Relaxed surfaces of CuGa3P2Se2 (Fmm2)

Miller indices refer to the conventional cell with roughly a = 7.8 Å, b = 7.7 Å, c = 11.0 Å. A slab's termination, or an adsorbate's site, needn't be the most stable one. Unless it was free, the lattice is the bulk crystal's, which may come from another functional.

A (100) slab (3 Cu, 9 Ga, 6 P and 6 Se atoms), relaxed in r2SCAN+rVV10 with the first 8 atoms held:
24
Lattice="6.7221 0 0 -2.2738 6.3258 0 0 0 23.9841" pbc="T T F"
Ga -0.899 2.996 11.04
P 1.27 3.834 10.986
Ga 1.325 6.159 11.04
P 5.768 0.671 11.093
Cu 0 0 12.998
Se 2.338 0.697 12.998
Ga 2.218 3.167 12.998
Se 4.583 3.89 12.998
P 1.359 3.771 6.742
P 5.857 0.608 7.022
Ga -0.555 2.865 7.53
Ga 1.565 5.879 7.53
Cu 2.025 3.303 8.902
Se 2.375 0.773 9.098
Se 4.524 3.829 9.098
Ga -2.243 6.304 9.08
P 5.707 0.714 14.867
Ga -0.928 3.03 15.017
P 1.237 3.857 14.98
Ga 1.283 6.174 15.017
Cu 2.609 2.892 16.365
Ga -1.914 6.073 16.376
Se 2.449 0.64 17.041
Se 4.674 3.805 17.041

A (010) slab (3 Cu, 9 Ga, 6 P and 6 Se atoms), relaxed in r2SCAN+rVV10:
24
Lattice="6.7508 0 0 -2.2069 6.3798 0 0 0 25.7765" pbc="T T F"
Se -1.4 5.612 6.598
Ga 6.174 0.218 8.232
Ga -0.067 4.663 8.269
P 0.18 2.343 8.923
P 2.207 5.187 8.923
Cu 2.283 2.988 9.372
Se -0.986 5.318 10.791
Se 3.657 2.01 10.97
Ga -0.746 2.851 10.997
Ga 1.424 5.897 10.996
P 0.268 1.984 12.888
Ga 2.385 2.916 12.888
P 2.575 5.221 12.888
Cu 4.596 6.15 12.888
Se 3.657 2.01 14.806
Ga -0.746 2.851 14.78
Ga 1.424 5.897 14.78
Se -0.986 5.318 14.985
Cu 2.283 2.988 16.405
P 0.18 2.343 16.853
P 2.207 5.187 16.853
Ga 6.174 0.218 17.544
Ga -0.067 4.663 17.507
Se -1.4 5.612 19.179

A (112) slab (6 Cu, 18 Ga, 12 P and 12 Se atoms), relaxed in r2SCAN+rVV10 with the first 16 atoms held:
48
Lattice="5.5034 0 0 0.1404 15.5588 0 0 0 24.0746" pbc="T T F"
Ga 5.503 3.882 10.96
Cu 5.574 11.666 10.965
P 4.072 2.062 11.138
Se 4.132 5.938 11.052
P 4.218 9.895 11.085
Se 4.228 13.699 11.071
Ga 5.468 0.202 11.17
Ga 5.539 7.982 11.17
Cu 2.717 1.94 12.909
Ga 2.787 9.715 12.905
P 1.361 0.169 13.03
Se 1.371 3.973 13.016
Se 1.416 11.771 12.997
Ga 2.752 6.035 13.115
P 1.355 7.895 13.083
Ga 2.822 13.815 13.115
P 4.023 5.868 6.809
P 4.099 13.706 6.93
Se 3.995 2.077 7.072
Se 4.139 9.816 7.139
Ga 5.104 7.65 7.597
Cu 5.129 15.535 7.6
Ga 5.171 4.093 7.659
Ga 5.331 11.99 7.719
Cu 2.932 5.787 8.828
Ga 2.913 13.648 8.897
Se 1.331 0.101 9.099
P 1.456 4.074 9.145
Se 1.467 7.8 9.144
Ga 2.774 2.119 9.163
Ga 2.813 9.917 9.214
P 1.494 11.809 9.252
Se 4.14 2.022 14.899
Ga 0.153 15.436 14.908
P 4.188 6.066 14.959
Cu 0.153 7.786 14.995
Se 4.19 9.775 14.959
P 4.121 13.708 15.049
Ga 5.431 4.114 15.061
Ga 5.58 11.905 15.165
Ga 2.272 2.126 16.38
Ga 2.425 5.888 16.399
Ga 2.285 9.948 16.473
Cu 2.428 13.523 16.462
Se 1.245 0.105 17.011
P 1.195 4.04 17.047
Se 1.34 7.85 17.182
P 1.206 11.794 17.168

A (113) slab (4 Cu, 12 Ga, 8 P and 8 Se atoms), relaxed in r2SCAN+rVV10 with the first 13 atoms held:
32
Lattice="5.5034 0 0 -2.6464 9.9183 0 0 0 25.8406" pbc="T T F"
Ga 0.105 8.555 10.623
P 1.355 0.467 10.956
Ga 2.787 2.286 11.138
Se 1.416 4.284 11.632
Ga 2.822 6.265 12.148
P 1.502 8.158 12.44
Cu 0 0 12.669
Se 4.158 1.972 13.172
Ga 0.035 3.975 13.673
P -1.361 5.805 14.007
Ga 0.07 7.624 14.189
Se -1.301 9.622 14.683
Ga 2.752 1.685 15.199
Se 1.329 1.188 7.028
P 1.312 5.022 7.476
Ga 2.403 3.075 7.945
Se 1.388 8.811 8.539
Ga 2.397 6.63 8.566
Ga 0.064 0.867 9.002
P 4.23 2.789 9.391
Cu 0.171 4.548 9.4
Se -1.243 6.48 10.149
P 1.488 3.63 15.504
Cu 2.933 5.34 15.861
Se 1.471 7.31 16.241
Ga 2.915 9.372 16.816
Ga -0.225 3.273 16.96
P 4.112 1.289 17.071
Ga -0.425 7.158 17.751
Se 4.111 4.999 18.063
Cu 2.57 0.321 18.246
P -1.583 8.78 18.823
